Relaxed structures from a DFT study of an O vacancy holding one H in amorphous In-Ga-Zn oxide (In:Ga:Zn = 2:1:1)

They can include metastable forms and reference structures, such as a clean host or a free molecule. Learned potentials proposed many of the starting structures, and made any amorphous part.

A periodic cell (Ga18HIn36O98Zn18, charge -1), relaxed in HSE06:
171
Lattice="13.1901 0 0 0 13.1901 0 0 0 13.1901" pbc="T T T"
O 13.107 12.929 0.042
O 6.489 4.093 0.095
In 7.038 2.095 0.221
O 4.396 6.365 0.25
O 10.952 1.562 0.353
O 1.283 10.281 0.359
Ga 9.31 4.876 0.512
O 10.095 11.426 0.461
In 5.671 11.57 0.606
O 11.121 4.961 0.671
In 9.837 9.478 0.668
O 4.78 2.333 0.985
Ga 1.959 3.248 0.988
Zn 7.142 7.307 1.001
O 0.053 3.283 1.127
Zn 4.872 4.539 1.075
O 11.826 8.796 1.121
O 4.236 10.076 1.088
O 8.711 3.213 1.25
O 2.058 6.992 1.432
In 3.887 8.061 1.545
Zn 12.456 1.557 1.582
In 0.575 11.801 1.696
O 8.328 5.832 1.854
Zn 9.848 1.773 1.97
O 8.521 8.529 1.951
O 4.456 12.882 2.01
O 7.109 1.09 2.107
H 3.535 4.582 2.078
O 7.112 11.33 2.119
Ga 5.271 1.291 2.407
In 11.982 4.57 2.545
O 5.835 7.885 2.489
O 2.356 2.534 2.694
O 9.744 0.026 2.812
Zn 6.945 9.532 2.825
O 13.115 0.323 2.892
In 7.652 4.061 2.871
O 12.316 10.886 2.944
Ga 7.978 12.783 2.851
O 11.214 2.715 3.042
Ga 12.077 9.076 2.966
O 2.023 11.327 3.023
O 5.76 4.714 3.056
In 9.143 7.048 3.425
Ga 3.591 12.124 3.431
In 1.737 6.702 3.463
O 3.098 8.34 3.483
O 0.501 4.985 3.672
O 10.807 5.864 3.73
In 3.729 3.686 3.819
O 0.022 7.942 3.824
Zn 1.353 1.389 3.858
In 11.436 12.584 3.941
O 5.147 2.048 4.022
In 5.355 6.542 4.032
O 10.533 8.594 4.024
O 4.694 10.869 4.235
O 8.362 2.917 4.37
O 3.452 5.692 4.43
O 2.714 0.066 4.691
O 7.424 9.807 4.693
O 7.532 12.968 4.658
Zn 10.3 2.71 4.78
O 7.475 6.683 4.81
Ga 3.692 9.387 4.816
Zn 1.312 11.663 4.817
Zn 9.354 9.733 5.098
In 11.888 7.066 5.21
O 10.345 11.323 5.321
O 10.734 0.88 5.447
In 6.742 1.949 5.351
O 0.649 2.132 5.496
O 4.811 8.002 5.542
In 6.233 11.471 5.548
In 0.334 4.142 5.584
O 2.351 10.266 5.721
O 12.92 12.262 5.665
O 3.211 3.022 5.801
O 11.5 3.702 5.986
In 6.925 8.442 6.241
In 9.178 12.921 6.197
O 5.304 0.125 6.347
O 6.056 3.805 6.298
O 0.268 6.081 6.33
Zn 12.468 1.099 6.36
In 3.335 0.94 6.526
Zn 7.365 5.305 6.485
O 10.474 6.472 6.629
O 12.121 8.734 6.8
In 11.894 10.831 6.816
O 8.863 9.07 6.95
O 7.858 1.289 7.008
Ga 4.362 3.772 7.027
O 5.592 10.02 7.011
O 8.795 4.188 7.109
Ga 10.543 4.731 7.145
O 7.699 11.739 7.162
In 4.209 7.236 7.408
O 6.479 6.819 7.476
Zn 0.499 7.586 7.546
In 2.131 10.512 7.704
Zn 10.26 7.94 7.791
O 2.325 8.265 7.781
O 2.489 12.723 7.939
O 3.871 5.275 7.962
O 10.418 11.936 7.963
O 4.261 2.225 8.082
In 6.446 13.178 8.077
O 12.697 1.154 8.26
O 0.154 10.926 8.419
In 8.228 2.706 8.494
In 8.74 10.463 8.569
Zn 0.645 12.957 8.816
O 11.219 4.432 8.855
O 9.954 1.657 8.983
In 5.301 10.049 9.067
O 4.579 8.128 9.246
Zn 7.071 7.276 9.316
O 10.547 9.31 9.315
O 9.033 6.992 9.445
Ga 10.058 13.079 9.372
In 11.841 2.536 9.514
O 3.108 10.413 9.52
O 6.642 1.423 9.585
O 0.387 7.918 9.582
O 7.241 9.331 9.62
O 5.441 12.079 9.581
Zn 12.512 9.683 9.743
Ga 4.922 2.19 9.794
O 8.049 4.168 9.85
O 8.483 12.212 9.779
Zn 4.208 5.312 9.885
In 2.555 8.269 10.057
In 3.299 12.421 10.165
In 9.842 5.143 10.341
O 5.073 3.772 10.61
O 5.889 6.392 10.63
Ga 9.979 8.089 10.626
O 1.277 12.852 10.633
O 3.837 1.136 10.776
O 10.929 0.14 10.986
O 3.114 6.425 11.017
O 11.196 6.759 10.992
Ga 13.01 6.762 10.981
In 7.067 12.887 11.141
O 13.061 2.228 11.22
O 10.634 3.289 11.3
In 6.832 4.729 11.387
O 0.39 5.126 11.503
Zn 7.327 9.371 11.653
O 12.258 10.073 11.65
Ga 0.805 0.837 11.94
Ga 4.807 7.349 11.887
O 3.54 8.876 11.86
O 8.331 1.285 11.989
Ga 10.113 1.603 11.952
O 9.17 8.831 12.035
O 8.715 5.497 12.129
O 0.764 7.687 12.248
O 6.804 11.106 12.161
O 3.593 11.98 12.321
In 11.519 11.903 12.364
In 12.344 3.805 12.493
O 6.307 8.136 12.709
O 5.925 0.36 12.778
In 3.904 0.907 12.852
In 2.146 5.726 12.898
Ga 3.031 10.328 12.895
Ga 13.155 9.099 12.997
O 2 1.577 13.161

A periodic cell (Ga18HIn36O98Zn18, charge +1), relaxed in r2SCAN:
171
Lattice="13.1901 0 0 0 13.1901 0 0 0 13.1901" pbc="T T T"
O 1.968 1.54 0.034
O 13.085 12.879 0.013
O 6.546 4.024 0.143
In 7.162 2.035 0.171
O 11.134 1.798 0.311
O 4.282 6.321 0.302
O 1.264 10.209 0.388
O 10.063 11.471 0.357
Ga 9.346 4.902 0.522
In 5.636 11.567 0.612
O 11.154 5.009 0.662
In 9.775 9.53 0.668
Zn 4.807 4.451 0.876
O 4.6 2.421 0.998
Ga 2.053 3.196 1.032
Zn 7.152 7.311 1.003
O 11.769 8.802 1.12
O 4.194 10.057 1.139
O 8.78 3.207 1.202
O 0.169 3.377 1.151
In 3.906 8.054 1.635
Zn 12.543 1.667 1.672
O 2.088 6.625 1.711
In 0.569 11.811 1.679
O 8.266 5.815 1.843
Zn 9.945 1.833 1.931
H 2.577 5.812 1.91
O 8.478 8.543 1.956
O 4.416 12.916 1.965
O 7.057 1.189 2.124
O 7.107 11.381 2.125
Ga 5.202 1.345 2.372
In 12.027 4.651 2.538
O 5.837 7.871 2.526
O 9.741 0.097 2.729
In 7.483 3.992 2.702
O 2.441 2.646 2.785
O 5.505 4.641 2.846
Zn 6.926 9.57 2.827
Ga 7.967 12.857 2.839
O 13.162 0.357 2.893
O 12.252 10.945 2.902
O 11.283 2.76 3.042
Ga 12 9.141 2.954
O 2.015 11.309 3.012
In 9.114 7.033 3.413
Ga 3.588 12.117 3.408
O 3.01 8.346 3.518
O 0.553 4.966 3.661
O 10.813 5.898 3.736
O 13.151 8.05 3.837
Zn 1.389 1.401 3.867
In 1.631 6.776 3.936
In 11.415 12.64 3.923
In 3.785 3.624 4.043
In 5.385 6.471 4.04
O 10.478 8.623 4.027
O 5.121 1.979 4.05
O 4.714 10.855 4.184
O 8.329 3.017 4.285
O 3.454 5.647 4.384
O 2.715 0.071 4.667
Zn 10.268 2.769 4.731
O 7.405 9.812 4.694
O 7.552 13.016 4.657
O 7.447 6.628 4.794
Ga 3.717 9.396 4.827
Zn 1.298 11.671 4.796
Zn 9.324 9.775 5.103
In 11.819 7.156 5.219
In 6.79 1.964 5.298
O 10.331 11.355 5.302
O 10.704 0.937 5.423
O 0.645 2.127 5.485
O 4.801 7.959 5.518
In 6.235 11.48 5.548
In 0.315 4.141 5.56
O 12.916 12.291 5.643
O 2.352 10.278 5.702
O 3.176 2.984 5.969
O 11.49 3.733 5.959
O 5.964 3.907 6.064
O 0.479 6.237 6.078
In 6.914 8.433 6.241
In 9.182 12.946 6.245
O 5.264 0.071 6.317
Zn 12.455 1.097 6.34
Zn 7.367 5.288 6.449
In 3.324 0.9 6.545
O 10.492 6.469 6.665
O 12.14 8.731 6.817
In 11.901 10.839 6.794
O 8.859 9.065 6.945
O 7.805 1.329 7.014
O 5.548 9.996 6.991
Ga 4.437 3.734 7.101
O 8.768 4.149 7.081
Ga 10.509 4.713 7.14
O 7.669 11.773 7.206
In 4.248 7.213 7.426
O 6.495 6.794 7.486
Zn 0.528 7.639 7.499
In 2.159 10.522 7.694
Zn 10.199 7.904 7.847
O 2.355 8.258 7.766
O 10.428 11.935 7.94
O 3.921 5.238 8.008
O 2.498 12.72 7.973
In 6.365 0.059 8.071
O 4.533 2.158 8.102
O 12.725 1.135 8.232
O 0.166 10.912 8.415
In 8.26 2.68 8.539
In 8.742 10.459 8.576
O 11.238 4.435 8.828
Zn 0.628 12.934 8.844
O 9.988 1.614 8.935
In 5.314 10.05 9.064
Zn 7.073 7.26 9.333
O 4.609 8.105 9.277
O 10.556 9.295 9.321
Ga 10.109 13.048 9.386
In 11.875 2.527 9.488
O 9.042 6.995 9.453
O 3.122 10.392 9.533
O 0.425 7.872 9.613
O 7.24 9.306 9.63
O 5.449 12.086 9.597
O 6.723 1.382 9.694
Zn 12.526 9.629 9.687
O 8.044 4.198 9.83
Ga 5.002 2.17 9.888
Zn 4.285 5.282 9.904
O 8.595 12.125 9.878
In 2.578 8.268 10.028
In 3.304 12.41 10.172
In 9.87 5.141 10.332
O 5.091 3.75 10.731
O 5.901 6.379 10.679
Ga 9.991 8.094 10.657
O 1.272 12.805 10.655
O 3.806 1.147 10.779
O 11.058 0.137 10.96
O 3.132 6.39 10.997
Ga 13.017 6.727 11.008
O 11.209 6.752 11.01
In 7.107 12.827 11.145
O 13.113 2.23 11.201
O 10.634 3.263 11.237
In 6.883 4.724 11.427
O 0.398 5.064 11.518
O 12.275 9.937 11.615
Zn 7.285 9.324 11.654
Ga 0.782 0.809 11.949
Ga 10.22 1.559 11.947
Ga 4.777 7.33 11.913
O 3.481 8.816 11.91
O 8.462 1.15 12.03
O 8.742 5.514 12.135
O 9.117 8.78 12.059
O 6.758 11.06 12.171
In 11.565 11.796 12.28
O 3.617 11.946 12.347
O 0.756 7.541 12.403
In 12.306 3.717 12.53
O 5.935 0.396 12.776
In 2.096 5.689 12.751
O 6.238 8.132 12.766
In 3.886 0.886 12.851
Ga 3.007 10.301 12.917
Ga 13.13 9.033 13.023

A periodic cell (Ga18HIn36O98Zn18, charge +1), relaxed in HSE06:
171
Lattice="13.1901 0 0 0 13.1901 0 0 0 13.1901" pbc="T T T"
O 1.984 1.557 0.013
O 13.108 12.86 0.007
O 6.528 3.999 0.072
In 7.158 2.036 0.173
O 11.107 1.765 0.324
O 4.289 6.343 0.31
O 1.274 10.214 0.397
O 10.085 11.43 0.375
Ga 9.319 4.888 0.518
In 5.636 11.576 0.617
O 11.129 4.985 0.661
In 9.799 9.496 0.659
Zn 4.833 4.457 0.873
O 4.603 2.412 1.006
Ga 2.038 3.199 1.03
Zn 7.14 7.318 1.005
O 0.155 3.375 1.142
O 11.782 8.804 1.13
O 4.207 10.045 1.114
O 8.742 3.212 1.224
In 3.908 8.064 1.644
Zn 12.516 1.685 1.696
O 2.108 6.638 1.709
In 0.569 11.815 1.69
O 8.264 5.81 1.848
Zn 9.92 1.826 1.933
H 2.602 5.827 1.88
O 8.491 8.533 1.947
O 4.432 12.91 1.987
O 7.068 1.162 2.106
O 7.098 11.378 2.125
Ga 5.225 1.339 2.365
In 11.995 4.663 2.531
O 5.83 7.875 2.528
In 7.498 4.008 2.747
O 9.742 0.086 2.75
O 2.432 2.666 2.783
O 5.533 4.649 2.844
Zn 6.95 9.569 2.828
Ga 7.97 12.844 2.842
O 13.155 0.362 2.896
O 12.265 10.945 2.91
O 11.254 2.78 3.033
Ga 12.003 9.143 2.962
O 2.018 11.342 3.017
In 9.111 7.037 3.407
Ga 3.592 12.131 3.427
O 3.011 8.347 3.522
O 0.509 4.994 3.647
O 10.805 5.92 3.732
O 13.151 8.048 3.84
Zn 1.394 1.411 3.883
In 1.626 6.774 3.899
In 11.421 12.63 3.929
O 5.157 2 4.032
In 3.794 3.616 4.027
In 5.378 6.479 4.03
O 10.475 8.623 4.024
O 4.702 10.866 4.213
O 8.318 3.001 4.302
O 3.459 5.639 4.336
O 2.727 0.082 4.688
Zn 10.268 2.754 4.739
O 7.41 9.805 4.698
O 7.553 13.001 4.657
O 7.437 6.625 4.777
Ga 3.709 9.399 4.833
Zn 1.309 11.674 4.811
Zn 9.333 9.771 5.12
In 11.822 7.166 5.22
In 6.786 1.954 5.319
O 10.342 11.352 5.313
O 10.711 0.923 5.426
O 0.62 2.174 5.468
In 0.273 4.169 5.536
O 4.788 7.955 5.521
In 6.243 11.477 5.547
O 12.916 12.287 5.648
O 2.358 10.28 5.723
O 3.202 2.96 5.938
O 11.47 3.745 5.959
O 5.973 3.881 6.101
O 0.466 6.234 6.074
In 6.907 8.434 6.234
In 9.189 12.935 6.229
O 5.301 0.076 6.34
Zn 12.469 1.107 6.342
Zn 7.35 5.283 6.46
In 3.363 0.891 6.561
O 10.532 6.471 6.683
O 12.152 8.752 6.803
In 11.908 10.848 6.805
O 7.831 1.316 7.012
O 8.845 9.057 6.953
O 5.572 9.997 6.985
Ga 4.418 3.732 7.093
O 8.765 4.162 7.101
Ga 10.506 4.717 7.152
O 7.692 11.759 7.186
In 4.24 7.219 7.421
O 6.49 6.809 7.475
Zn 0.525 7.644 7.493
In 2.147 10.528 7.706
O 2.352 8.261 7.775
Zn 10.169 7.891 7.856
O 3.913 5.251 7.983
O 10.426 11.924 7.953
O 2.509 12.718 7.966
In 6.418 0.022 8.08
O 4.476 2.166 8.099
O 12.732 1.154 8.238
O 0.167 10.915 8.42
In 8.277 2.671 8.53
In 8.743 10.455 8.574
O 11.224 4.416 8.839
Zn 0.652 12.957 8.84
O 9.99 1.608 8.964
In 5.315 10.05 9.046
Zn 7.056 7.275 9.329
O 4.607 8.114 9.256
O 10.543 9.285 9.328
Ga 10.095 13.04 9.392
In 11.872 2.524 9.496
O 9.028 6.98 9.46
O 3.133 10.399 9.52
O 0.437 7.879 9.636
O 7.236 9.32 9.629
O 5.454 12.074 9.584
O 6.715 1.376 9.665
Zn 12.521 9.63 9.7
O 8.068 4.162 9.84
O 8.552 12.145 9.84
Ga 4.998 2.161 9.86
Zn 4.26 5.288 9.89
In 2.587 8.27 10.019
In 3.319 12.405 10.176
In 9.867 5.127 10.342
O 1.302 12.832 10.648
O 5.097 3.755 10.664
O 5.886 6.382 10.675
Ga 9.977 8.077 10.653
O 3.837 1.131 10.779
O 11.021 0.105 10.978
O 3.124 6.397 11.002
O 11.207 6.746 10.99
Ga 13.015 6.731 11.019
O 13.088 2.214 11.212
In 7.103 12.837 11.153
O 10.64 3.257 11.254
In 6.874 4.722 11.384
O 0.387 5.066 11.526
O 12.289 9.956 11.632
Zn 7.29 9.348 11.662
Ga 10.213 1.553 11.949
Ga 4.773 7.334 11.917
O 3.476 8.824 11.89
Ga 0.79 0.81 11.953
O 8.45 1.157 12.032
O 8.73 5.495 12.128
O 9.124 8.781 12.055
O 6.763 11.083 12.184
In 11.568 11.798 12.306
O 0.735 7.528 12.428
O 3.617 11.951 12.351
In 12.305 3.715 12.53
In 2.095 5.678 12.743
O 6.247 8.129 12.748
O 5.933 0.401 12.78
In 3.894 0.897 12.842
Ga 3.01 10.303 12.909
Ga 13.142 9.039 13.03

A periodic cell (Ga18HIn36O98Zn18, charge +1), relaxed in r2SCAN:
171
Lattice="13.1901 0 0 0 13.1901 0 0 0 13.1901" pbc="T T T"
O 6.407 3.851 0.081
O 13.098 13.003 0.055
In 7.297 2.002 0.187
O 11.043 1.799 0.304
O 4.375 6.33 0.261
O 1.268 10.308 0.332
O 10.127 11.479 0.417
Ga 9.306 4.92 0.542
In 5.683 11.561 0.624
O 11.11 5.026 0.68
In 9.826 9.529 0.67
Ga 1.919 3.382 0.933
Zn 4.851 4.569 0.927
Zn 7.151 7.349 0.971
O 0.075 3.333 1.144
O 11.826 8.808 1.109
O 4.207 10.125 1.131
O 4.488 2.317 1.245
O 8.743 3.239 1.269
O 2.04 7.053 1.435
Zn 12.536 1.537 1.523
In 3.888 8.105 1.545
In 0.587 11.812 1.69
H 3.628 2.348 1.845
O 8.227 5.831 1.847
O 8.51 8.536 1.938
Zn 9.938 1.837 1.968
O 4.485 12.853 2.01
O 7.188 1.087 2.099
O 7.165 11.334 2.12
Ga 5.404 1.174 2.457
O 5.836 7.897 2.469
In 11.969 4.596 2.556
O 9.814 0.068 2.74
O 2.5 2.677 2.67
In 7.506 4.058 2.82
O 5.516 4.659 2.849
Zn 6.938 9.538 2.829
O 0.004 0.363 2.875
O 12.303 10.925 2.929
Ga 8.072 12.759 2.859
Ga 12.053 9.113 2.957
O 2.03 11.282 3.022
O 11.262 2.72 3.074
In 9.107 7.046 3.423
Ga 3.606 12.068 3.427
In 1.683 6.744 3.475
O 3.132 8.304 3.515
O 0.51 4.994 3.643
O 10.774 5.867 3.739
Zn 1.419 1.426 3.814
O 0.001 7.993 3.828
In 11.466 12.633 3.941
O 5.188 1.988 4.035
In 3.831 3.641 4.042
In 5.301 6.551 3.994
O 10.512 8.609 4.013
O 4.728 10.826 4.216
O 8.323 2.976 4.327
O 3.412 5.643 4.305
O 2.741 0.089 4.637
O 7.579 12.975 4.649
O 7.423 9.778 4.694
Zn 10.268 2.747 4.765
O 7.402 6.606 4.764
Zn 1.31 11.675 4.798
Ga 3.71 9.37 4.854
Zn 9.352 9.743 5.106
In 11.848 7.106 5.209
O 10.351 11.335 5.293
O 10.722 0.916 5.436
In 6.786 1.945 5.365
O 0.642 2.159 5.402
In 0.304 4.166 5.57
O 4.801 7.952 5.564
In 6.257 11.453 5.551
O 2.362 10.288 5.709
O 12.938 12.3 5.654
O 3.187 2.97 5.928
O 11.475 3.703 5.99
O 5.952 3.888 6.086
In 9.205 12.918 6.239
O 5.309 0.09 6.308
Zn 12.477 1.142 6.319
O 0.266 6.119 6.287
In 6.916 8.415 6.254
Zn 7.345 5.293 6.447
In 3.345 0.884 6.537
O 10.394 6.488 6.598
O 12.113 8.726 6.81
In 11.906 10.832 6.787
O 8.858 9.064 6.947
O 7.844 1.297 7.037
O 5.558 9.994 7.013
Ga 4.406 3.739 7.099
O 8.75 4.156 7.082
Ga 10.494 4.747 7.121
O 7.685 11.748 7.188
O 6.48 6.789 7.504
In 4.227 7.221 7.465
Zn 0.499 7.577 7.538
In 2.135 10.491 7.703
Zn 10.253 7.931 7.804
O 2.329 8.254 7.792
O 10.435 11.936 7.942
O 3.88 5.238 8.005
O 2.495 12.712 7.96
In 6.402 0.017 8.077
O 4.477 2.152 8.079
O 12.771 1.204 8.207
O 0.155 10.933 8.416
In 8.27 2.686 8.536
In 8.739 10.45 8.577
O 11.198 4.476 8.826
Zn 0.613 12.951 8.819
O 9.997 1.625 8.964
In 5.292 10.04 9.083
Zn 7.077 7.248 9.342
O 4.573 8.111 9.323
O 10.551 9.299 9.315
Ga 10.097 13.048 9.382
In 11.874 2.577 9.451
O 9.035 7 9.457
O 0.357 7.878 9.561
O 7.232 9.31 9.63
O 3.087 10.397 9.552
O 5.434 12.083 9.595
O 6.695 1.388 9.673
Zn 12.51 9.659 9.697
Ga 4.974 2.17 9.849
O 8.01 4.183 9.839
O 8.549 12.159 9.834
Zn 4.211 5.294 9.914
In 2.517 8.28 10.086
In 3.276 12.422 10.144
In 9.816 5.156 10.338
Ga 9.984 8.1 10.648
O 1.248 12.853 10.644
O 5.034 3.753 10.675
O 5.897 6.361 10.663
O 3.803 1.145 10.766
O 11.067 0.133 10.942
O 3.115 6.421 11.027
O 11.178 6.747 11.05
Ga 12.987 6.749 10.981
In 7.068 12.867 11.125
O 13.071 2.282 11.197
O 10.612 3.299 11.228
In 6.816 4.675 11.423
O 0.397 5.147 11.626
Zn 7.313 9.372 11.641
O 12.269 10.011 11.614
Ga 0.8 0.887 11.92
Ga 10.235 1.575 11.887
Ga 4.805 7.354 11.869
O 3.514 8.852 11.924
O 8.479 1.143 11.96
O 9.139 8.82 12.053
O 8.661 5.482 12.156
O 0.807 7.712 12.2
O 6.789 11.112 12.168
In 11.596 11.856 12.313
O 3.612 11.99 12.32
In 12.26 3.788 12.516
O 6.257 8.18 12.725
O 5.928 0.458 12.821
In 3.88 0.887 12.831
In 2.097 5.888 12.875
Ga 3.026 10.346 12.902
Ga 13.159 9.089 12.998
O 1.999 1.66 13.162

A periodic cell (Ga18HIn36O98Zn18, charge +1), relaxed in HSE06:
171
Lattice="13.1901 0 0 0 13.1901 0 0 0 13.1901" pbc="T T T"
O 6.373 3.827 0.011
O 13.112 12.976 0.048
In 7.275 2.003 0.181
O 11.018 1.75 0.322
O 4.381 6.358 0.265
O 1.276 10.307 0.352
O 10.13 11.443 0.434
Ga 9.29 4.904 0.537
In 5.687 11.562 0.632
O 11.093 5 0.678
In 9.837 9.501 0.663
Ga 1.918 3.374 0.929
Zn 4.882 4.6 0.918
Zn 7.142 7.359 0.974
O 0.072 3.341 1.134
O 11.825 8.816 1.124
O 4.221 10.108 1.1
O 4.49 2.287 1.241
O 8.701 3.24 1.273
O 2.065 7.042 1.44
Zn 12.501 1.576 1.573
In 3.884 8.111 1.565
In 0.586 11.821 1.696
H 3.642 2.335 1.828
O 8.232 5.824 1.851
O 8.52 8.525 1.936
Zn 9.903 1.828 1.968
O 4.51 12.838 2.039
O 7.194 1.064 2.077
O 7.162 11.327 2.121
Ga 5.418 1.167 2.456
In 11.954 4.614 2.548
O 5.827 7.898 2.476
O 2.502 2.683 2.667
O 9.812 0.059 2.765
In 7.519 4.072 2.846
O 5.54 4.661 2.839
Zn 6.959 9.533 2.835
O 13.187 0.367 2.882
O 12.318 10.925 2.94
Ga 8.073 12.748 2.857
Ga 12.052 9.116 2.968
O 2.033 11.319 3.022
O 11.241 2.742 3.051
In 9.11 7.047 3.415
Ga 3.609 12.08 3.448
In 1.68 6.746 3.46
O 3.116 8.312 3.522
O 0.483 5.02 3.639
O 10.776 5.887 3.732
Zn 1.424 1.433 3.831
O 13.187 7.988 3.831
In 11.47 12.621 3.948
O 5.225 2.008 4.021
In 3.837 3.634 4.021
In 5.308 6.551 3.99
O 10.508 8.608 4.015
O 4.717 10.834 4.245
O 8.319 2.971 4.33
O 3.429 5.637 4.256
O 7.58 12.96 4.646
O 2.75 0.096 4.658
O 7.401 6.601 4.747
O 7.428 9.772 4.701
Zn 10.275 2.734 4.762
Zn 1.315 11.672 4.807
Ga 3.703 9.371 4.859
Zn 9.359 9.741 5.123
In 11.85 7.113 5.213
O 10.36 11.334 5.308
O 10.729 0.905 5.438
In 6.79 1.952 5.378
O 0.625 2.199 5.394
In 0.268 4.187 5.554
O 4.792 7.947 5.561
In 6.265 11.452 5.55
O 2.364 10.288 5.727
O 12.935 12.291 5.659
O 3.214 2.953 5.895
O 11.458 3.718 5.983
O 5.961 3.873 6.116
In 6.912 8.42 6.25
In 9.209 12.913 6.224
O 5.335 0.091 6.328
Zn 12.488 1.149 6.322
O 0.251 6.119 6.294
In 3.378 0.878 6.545
Zn 7.337 5.292 6.46
O 10.421 6.488 6.613
O 12.113 8.744 6.811
In 11.908 10.844 6.803
O 7.862 1.292 7.03
O 8.847 9.062 6.956
O 5.583 9.994 7.005
Ga 4.391 3.74 7.089
O 8.75 4.162 7.097
Ga 10.491 4.748 7.131
O 7.704 11.742 7.173
O 6.481 6.804 7.491
In 4.223 7.225 7.453
Zn 0.497 7.583 7.545
In 2.124 10.501 7.71
Zn 10.248 7.937 7.805
O 2.329 8.258 7.794
O 3.873 5.251 7.979
O 10.429 11.931 7.954
O 2.504 12.714 7.952
O 4.43 2.161 8.072
In 6.442 13.182 8.08
O 12.77 1.218 8.213
O 0.156 10.936 8.421
In 8.287 2.678 8.528
In 8.738 10.449 8.576
O 11.183 4.45 8.835
Zn 0.636 12.975 8.816
O 9.997 1.62 8.991
In 5.298 10.043 9.061
Zn 7.064 7.262 9.339
O 4.58 8.12 9.292
O 10.541 9.293 9.326
Ga 10.082 13.041 9.391
In 11.87 2.569 9.464
O 9.022 6.985 9.47
O 3.105 10.404 9.528
O 6.689 1.381 9.646
O 0.379 7.889 9.59
O 7.23 9.325 9.629
O 5.44 12.074 9.579
Zn 12.508 9.665 9.717
Ga 4.973 2.164 9.822
O 8.034 4.15 9.848
O 8.518 12.17 9.809
Zn 4.186 5.303 9.903
In 2.54 8.281 10.061
In 3.288 12.418 10.14
In 9.815 5.143 10.346
O 5.045 3.761 10.603
Ga 9.973 8.084 10.645
O 1.277 12.881 10.635
O 5.883 6.366 10.661
O 3.837 1.129 10.76
O 11.029 0.11 10.964
O 3.107 6.433 11.03
O 11.179 6.739 11.024
Ga 12.99 6.753 10.997
In 7.062 12.873 11.128
O 13.049 2.264 11.209
O 10.621 3.295 11.251
In 6.807 4.674 11.382
O 0.397 5.145 11.624
Zn 7.32 9.394 11.646
O 12.279 10.037 11.635
Ga 0.799 0.88 11.929
Ga 10.224 1.573 11.897
Ga 4.803 7.364 11.875
O 3.504 8.862 11.895
O 8.461 1.155 11.962
O 9.147 8.818 12.052
O 8.65 5.457 12.151
O 6.788 11.133 12.177
O 0.768 7.689 12.253
In 11.582 11.864 12.343
O 3.601 11.991 12.316
In 12.271 3.792 12.512
O 6.267 8.18 12.708
O 5.92 0.453 12.821
In 3.881 0.881 12.813
In 2.097 5.889 12.878
Ga 3.024 10.344 12.894
Ga 13.159 9.102 13.012
O 2.012 1.664 13.143
